Relaxed surfaces of IrFe3O6 (Ia-3)

Miller indices refer to the conventional cell with roughly a = 9.4 Å. A slab's termination, or an adsorbate's site, needn't be the most stable one. Unless it was free, the lattice is the bulk crystal's, which may come from another functional.

A (111) slab (48 Fe, 16 Ir and 96 O atoms), relaxed in r2SCAN with the first 74 atoms held:
160
Lattice="13.3352 0 0 6.6453 11.5733 0 0 0 24.3667" pbc="T T F"
O 3.478 5.509 10.123
O 10.115 6.042 10.135
O 16.936 11.55 10.147
O 19.675 11.523 10.111
O 4.817 3.14 10.159
O 11.493 8.382 10.15
O 11.802 2.773 10.383
O 14.984 3.059 10.382
O 13.15 5.7 10.36
Fe 13.489 1.819 10.686
Fe 11.454 4.694 10.665
Fe 8.299 5.014 10.688
Fe 14.99 5.001 10.669
Fe 16.812 7.6 10.69
Fe 8.109 10.481 10.665
Ir 3.303 1.915 10.825
Ir 9.988 1.903 10.812
Ir 6.626 7.699 10.826
Ir 13.311 7.691 10.811
Fe 6.485 2.012 10.959
Fe 5.146 4.902 10.96
Fe 9.808 7.793 10.963
Fe 11.645 10.381 10.956
Fe 18.29 10.394 10.975
Fe 15.136 10.688 10.96
O 8.171 1.048 11.241
O 4.94 0.766 11.27
O 13.468 9.696 11.25
O 1.788 0.7 11.477
O 6.946 3.846 11.498
O 9.685 3.822 11.46
O 15.124 6.994 11.486
O 16.481 9.347 11.519
O 9.805 9.855 11.51
O 8.14 6.66 11.757
O 4.971 6.897 11.755
O 6.77 9.528 11.757
O 13.158 2.013 12.61
O 14.93 4.638 12.619
O 11.778 4.856 12.627
O 10.145 1.643 12.848
O 13.008 7.657 12.836
O 3.447 2.176 12.86
O 4.826 4.516 12.875
O 10.269 7.684 12.872
O 18.13 10.848 12.884
O 6.482 1.834 13.085
O 11.779 10.48 13.107
O 14.962 10.767 13.106
Fe 4.786 0.828 13.39
Fe 1.632 1.148 13.413
Fe 8.323 1.135 13.394
Fe 10.144 3.734 13.414
Fe 14.777 6.615 13.39
Fe 13.467 9.526 13.41
Ir 6.643 3.825 13.536
Ir 9.966 9.61 13.537
Ir 16.616 9.622 13.55
Ir 13.294 3.833 13.551
Fe 11.814 1.036 13.685
Fe 3.14 3.927 13.688
Fe 4.978 6.515 13.68
Fe 11.622 6.528 13.699
Fe 8.469 6.822 13.685
Fe 6.463 9.72 13.684
O 6.8 5.83 13.975
O 4.917 8.474 13.995
O 8.148 8.756 13.966
O 8.457 3.128 14.211
O 9.813 5.481 14.244
O 16.472 5.989 14.235
O 15.101 8.408 14.202
O 9.663 11.529 14.185
O 6.924 11.553 14.223
O 5.015 0.916 7.241
O 8.261 0.896 7.219
O 13.288 9.705 7.2
O 11.538 0.747 7.55
O 3.52 3.847 7.489
O 6.467 3.816 7.475
O 11.549 6.91 7.52
O 10.093 9.422 7.48
O 16.733 9.791 7.471
O 5.106 6.661 7.609
O 8.296 6.894 7.604
O 6.512 9.563 7.592
Fe 7.981 2.683 8.021
Fe 6.762 5.663 7.977
Fe 18.135 8.609 7.964
Fe 8.354 8.807 7.962
Fe 14.952 9.025 8.041
Fe 9.817 0.06 8.081
Fe 4.954 2.682 8.097
Fe 11.793 8.741 8.071
Fe 10.261 11.378 8.059
Ir 19.921 11.509 8.144
Ir 13.286 11.554 8.083
Ir 3.369 5.734 8.151
Ir 9.97 5.842 8.156
O 13.556 2.014 8.407
Fe 11.638 2.551 8.378
Fe 1.908 3.017 8.354
O 11.588 4.542 8.446
O 14.766 4.954 8.409
Fe 13.065 5.936 8.371
O 3.145 1.598 8.818
O 9.763 2.2 8.812
O 8.465 4.597 8.785
O 13.67 7.722 8.796
O 16.362 7.667 8.775
O 8.44 10.85 8.776
O 6.696 1.754 9.082
O 14.809 10.623 9.073
O 11.725 10.71 9.081
O 6.467 5.895 9.892
O 8.259 8.487 9.909
O 5.132 8.728 9.91
O 14.789 2.787 14.471
O 11.642 3.054 14.474
O 13.457 5.648 14.474
O 8.157 0.839 15.301
O 5.103 0.859 15.306
O 13.245 9.769 15.299
O 6.292 3.777 15.535
O 10.159 9.316 15.55
O 11.509 0.635 15.568
O 3.59 3.825 15.59
O 11.449 6.973 15.589
O 16.756 9.93 15.568
O 6.381 9.505 15.918
Fe 6.889 5.594 15.992
O 5.179 6.551 15.95
O 8.308 6.983 15.953
Fe 18.011 8.5 15.987
Fe 8.327 8.946 15.993
Ir 9.961 5.685 16.215
Ir 16.577 5.765 16.211
Ir 6.666 11.552 16.205
Fe 9.667 0.138 16.323
Fe 4.956 2.497 16.322
Fe 8.121 2.75 16.278
Fe 11.934 8.819 16.32
Fe 14.956 8.843 16.299
Fe 10.119 11.439 16.312
Ir 13.275 11.54 16.305
Fe 11.608 2.695 16.391
Fe 1.783 2.891 16.392
Fe 13.203 5.859 16.393
O 13.42 1.97 16.738
O 8.398 4.591 16.833
O 11.617 4.648 16.761
O 14.833 4.843 16.751
O 16.408 7.671 16.813
O 3.183 1.683 16.897
O 9.873 2.019 16.89
O 13.505 7.669 16.881
O 8.377 10.754 16.858
O 6.617 1.842 17.16
O 11.665 10.577 17.158
O 14.886 10.611 17.183

A (100) slab (48 Fe, 16 Ir and 96 O atoms), relaxed in r2SCAN:
160
Lattice="9.4136 0 0 0 9.4597 0 0 0 33.2434" pbc="T T F"
O 3.042 1.781 7.509
O 1.638 6.45 7.55
Fe 9.353 7.237 7.75
Fe 2.433 0.089 7.756
Fe 4.783 2.51 7.754
Fe 2.181 4.747 7.812
O 6.183 3.647 8.183
O 7.931 8.361 8.202
O 0.909 3.457 8.351
O 3.729 8.344 8.355
O 8.356 1.645 8.498
O 5.753 6.381 8.522
O 3.625 3.892 8.643
O 1.065 8.604 8.609
O 5.647 1.177 8.746
O 8.49 5.92 8.767
Fe 8.948 0.157 9.45
Ir 2.318 2.464 9.437
Fe 5.132 4.893 9.445
Ir 2.39 7.224 9.434
Ir 7.008 2.401 9.557
Fe 0.212 4.695 9.646
Ir 7.113 7.123 9.579
Fe 4.545 9.424 9.667
O 1.114 1.099 10.419
O 3.592 5.832 10.403
O 8.207 3.722 10.514
O 5.927 8.433 10.544
O 3.663 1.422 10.663
O 5.619 3.375 10.739
O 1.074 6.174 10.663
O 8.495 8.098 10.752
O 3.277 8.279 10.943
O 7.952 1.179 10.96
O 1.439 3.538 10.963
O 6.157 5.92 10.996
Fe 0.008 2.359 11.668
Fe 4.727 7.077 11.68
Fe 2.303 0.298 11.849
Fe 2.421 5.028 11.813
Fe 7.048 4.471 11.945
Fe 7.098 9.216 12.003
Fe 4.672 2.376 12.093
Fe 0.058 7.106 12.096
O 6.065 1.187 12.872
O 3.306 3.577 12.895
O 8.039 5.907 12.911
O 1.398 8.308 12.861
O 0.963 1.413 13.07
O 8.454 3.325 13.084
O 3.756 6.127 13.06
O 5.688 8.051 13.101
O 1.191 5.722 13.246
O 3.515 0.974 13.264
O 5.873 3.725 13.331
O 8.261 8.472 13.358
Fe 4.931 0.022 14.248
Fe 9.177 4.745 14.249
Ir 2.358 7.094 14.228
Ir 2.357 2.363 14.251
Ir 7.063 2.356 14.254
Fe 4.432 4.717 14.268
Ir 7.069 7.087 14.282
Fe 0.269 9.449 14.27
O 8.256 0.971 15.21
O 1.177 3.731 15.218
O 5.871 5.722 15.233
O 3.536 8.482 15.191
O 5.675 1.415 15.44
O 3.733 3.307 15.448
O 0.986 8.025 15.434
O 8.458 6.13 15.457
O 1.406 1.169 15.639
O 8.01 3.555 15.614
O 3.297 5.899 15.603
O 6.108 8.285 15.652
Fe 0.013 2.359 16.371
Fe 4.725 7.098 16.37
Fe 7.066 0.243 16.6
Fe 2.359 4.483 16.637
Fe 7.077 4.976 16.632
Fe 2.37 9.21 16.605
Fe 4.72 2.367 16.865
Fe 0.018 7.089 16.867
O 3.304 1.172 17.622
O 6.113 3.557 17.598
O 1.401 5.901 17.584
O 8.004 8.287 17.634
O 8.44 1.419 17.788
O 0.968 3.311 17.797
O 5.693 6.161 17.803
O 3.751 8.056 17.779
O 5.884 0.995 18.018
O 3.549 3.756 18.026
O 8.243 5.704 18.045
O 1.164 8.465 18.003
Fe 9.139 0.01 18.969
Ir 2.356 2.371 18.982
Ir 7.064 2.363 18.986
Fe 0.224 4.704 18.989
Fe 4.976 4.737 18.966
Ir 2.363 7.099 18.955
Ir 7.065 7.092 19.009
Fe 4.471 9.441 18.988
O 1.166 1.002 19.905
O 3.554 5.714 19.878
O 8.222 3.752 19.973
O 5.897 8.464 19.99
O 0.981 6.136 20.136
O 3.747 1.401 20.153
O 5.669 3.314 20.167
O 8.463 8.06 20.177
O 8.012 1.15 20.342
O 3.332 8.279 20.326
O 1.358 3.539 20.364
O 6.105 5.878 20.375
Fe 9.379 2.35 21.144
Fe 4.764 7.081 21.14
Fe 2.391 4.97 21.234
Fe 2.342 0.255 21.291
Fe 7.01 4.429 21.388
Fe 7.128 9.158 21.424
Fe 4.714 2.367 21.568
Fe 0.021 7.109 21.557
O 1.45 8.266 22.24
O 6.145 1.188 22.273
O 3.245 3.547 22.277
O 7.984 5.907 22.294
O 0.912 1.352 22.497
O 3.788 6.088 22.485
O 8.37 3.305 22.574
O 5.781 8.012 22.573
O 3.5 1.004 22.722
O 1.221 5.753 22.693
O 5.821 3.627 22.817
O 8.299 8.354 22.833
Fe 4.919 0.031 23.59
Fe 9.252 4.763 23.57
Ir 2.301 2.326 23.68
Ir 2.406 7.063 23.657
Ir 7.025 2.262 23.8
Fe 4.241 4.569 23.787
Ir 7.097 6.962 23.803
Fe 0.425 9.293 23.792
O 0.941 3.55 24.49
O 3.784 8.265 24.47
O 8.332 0.834 24.593
O 5.772 5.583 24.626
O 3.65 3.082 24.738
O 1.046 7.805 24.715
O 5.616 1.269 24.885
O 8.436 5.843 24.882
O 3.224 5.825 25.035
O 1.477 1.079 25.053
Fe 6.888 9.438 25.423
Fe 0.076 2.216 25.483
Fe 7.14 4.639 25.48
Fe 4.646 6.949 25.487
O 7.749 2.946 25.725
O 6.345 7.735 25.687

A (110) slab (48 Fe, 16 Ir and 96 O atoms), relaxed in r2SCAN with the first 66 atoms held:
160
Lattice="9.4136 0 0 0 13.3678 0 0 0 26.4981" pbc="T T F"
O 5.874 3.605 10.693
Fe 4.443 4.995 10.673
Fe 9.15 4.995 10.673
O 1.167 10.289 10.693
Fe 4.443 11.679 10.673
Fe 9.15 11.679 10.673
O 8.005 0.099 10.805
Fe 4.718 1.818 10.843
O 8.448 3.158 10.824
O 3.299 6.783 10.805
Fe 0.011 8.502 10.843
O 3.741 9.842 10.824
O 1.167 4.973 12.063
O 5.874 11.657 12.063
Fe 2.36 0.167 12.179
O 6.104 1.493 12.199
O 0.971 1.821 12.181
Fe 7.067 6.851 12.179
O 1.397 8.177 12.199
O 5.678 8.505 12.181
Ir 7.061 3.312 12.336
Ir 2.354 9.996 12.336
Ir 2.354 3.329 12.353
Ir 7.061 10.013 12.353
O 3.741 4.84 12.51
O 8.005 5.125 12.46
Fe 2.36 6.499 12.531
O 8.448 11.524 12.51
O 3.299 11.809 12.46
Fe 7.067 13.183 12.531
O 3.537 1.672 12.654
O 8.244 8.356 12.654
O 5.678 3.482 13.844
Fe 0.011 4.82 13.849
O 0.971 10.166 13.844
Fe 4.718 11.504 13.849
O 6.104 6.517 13.857
O 1.397 13.201 13.857
O 8.244 0.288 14.037
Fe 0.245 1.648 14.014
Fe 4.952 1.648 14.014
O 8.244 3.008 13.992
O 3.537 6.972 14.037
Fe 0.245 8.332 14.014
Fe 4.952 8.332 14.014
O 3.537 9.692 13.992
O 1.397 3.463 14.172
Fe 4.718 5.16 14.18
O 0.971 6.498 14.185
O 6.104 10.147 14.172
Fe 0.011 11.844 14.18
O 5.678 13.182 14.185
O 3.537 1.624 15.375
O 8.244 8.308 15.375
Fe 7.067 3.481 15.498
O 8.448 5.14 15.519
Fe 2.36 10.165 15.498
O 3.741 11.823 15.519
O 3.299 4.855 15.569
O 8.005 11.539 15.569
Ir 2.354 6.668 15.693
Ir 7.061 6.651 15.676
Ir 2.354 13.335 15.676
Ir 7.061 13.352 15.693
O 6.104 1.803 15.829
O 1.397 8.487 15.829
O 0.611 3.479 7.111
O 1.469 6.682 7.136
O 5.318 10.163 7.111
O 6.176 13.366 7.136
O 5.659 6.565 7.343
O 0.952 13.249 7.343
O 3.707 3.027 7.44
O 8.414 9.711 7.44
O 3.713 0.163 7.509
Fe 4.983 1.605 7.471
Fe 0.379 1.708 7.519
O 6.2 3.385 7.464
Fe 5.027 4.798 7.504
O 8.42 6.847 7.509
Fe 0.276 8.289 7.471
Fe 5.086 8.392 7.519
O 1.493 10.069 7.464
Fe 0.32 11.482 7.505
Fe 0.191 5.25 7.586
Fe 4.898 11.934 7.586
O 8.243 1.632 8.605
O 3.537 8.316 8.605
Fe 2.452 3.479 8.721
Fe 7.159 10.163 8.721
O 3.746 5.196 8.839
O 8.452 11.88 8.839
O 8.016 4.856 8.924
Ir 7.054 6.633 8.943
O 3.309 11.54 8.924
Ir 2.347 13.317 8.943
Ir 7.088 0.004 8.972
Ir 2.381 6.688 8.972
Fe 7.085 3.161 9.105
Fe 2.379 9.845 9.105
O 1.451 1.819 9.164
O 6.158 8.503 9.164
O 5.737 1.48 9.263
O 1.221 5.018 9.277
O 1.03 8.164 9.263
O 5.927 11.702 9.277
O 3.692 0.149 10.482
Fe 0.01 1.487 10.531
O 3.3 3.218 10.534
O 8.399 6.833 10.482
Fe 4.717 8.171 10.531
O 8.007 9.902 10.534
O 5.848 6.401 10.632
O 1.141 13.085 10.632
Fe 2.367 3.095 15.808
Fe 7.074 9.779 15.808
O 0.98 1.487 15.868
O 5.687 8.171 15.868
O 5.864 5.013 15.991
O 1.157 11.697 15.991
O 8.473 0.156 17.189
O 8.066 3.208 17.203
O 3.766 6.84 17.189
O 3.359 9.891 17.203
Fe 4.796 1.47 17.252
O 1.162 6.327 17.298
Fe 0.089 8.154 17.252
O 5.869 13.011 17.298
O 3.349 0.119 17.406
Fe 4.409 4.999 17.439
Fe 9.172 4.988 17.393
O 8.056 6.803 17.406
Fe 4.465 11.672 17.393
Fe 9.116 11.683 17.439
O 1.153 3.489 17.45
O 5.86 10.173 17.45
O 3.742 3.141 17.563
O 8.449 9.825 17.563
Fe 0.126 1.739 17.724
Fe 4.832 8.423 17.724
Fe 7.175 0.257 18.768
O 5.821 1.733 18.843
O 5.785 4.896 18.792
Fe 2.468 6.941 18.768
O 1.114 8.417 18.843
O 1.078 11.58 18.792
Ir 7.056 3.323 18.88
Ir 2.349 10.007 18.88
O 1.619 1.392 19.001
Ir 2.371 3.318 18.964
Fe 7.018 6.337 18.953
O 6.326 8.075 19.001
Ir 7.078 10.002 18.964
Fe 2.311 13.021 18.953
O 3.023 5.164 19.119
O 7.73 11.848 19.119
O 8.352 4.936 19.156
O 3.646 11.619 19.156
O 8.286 1.763 19.265
O 3.579 8.447 19.265
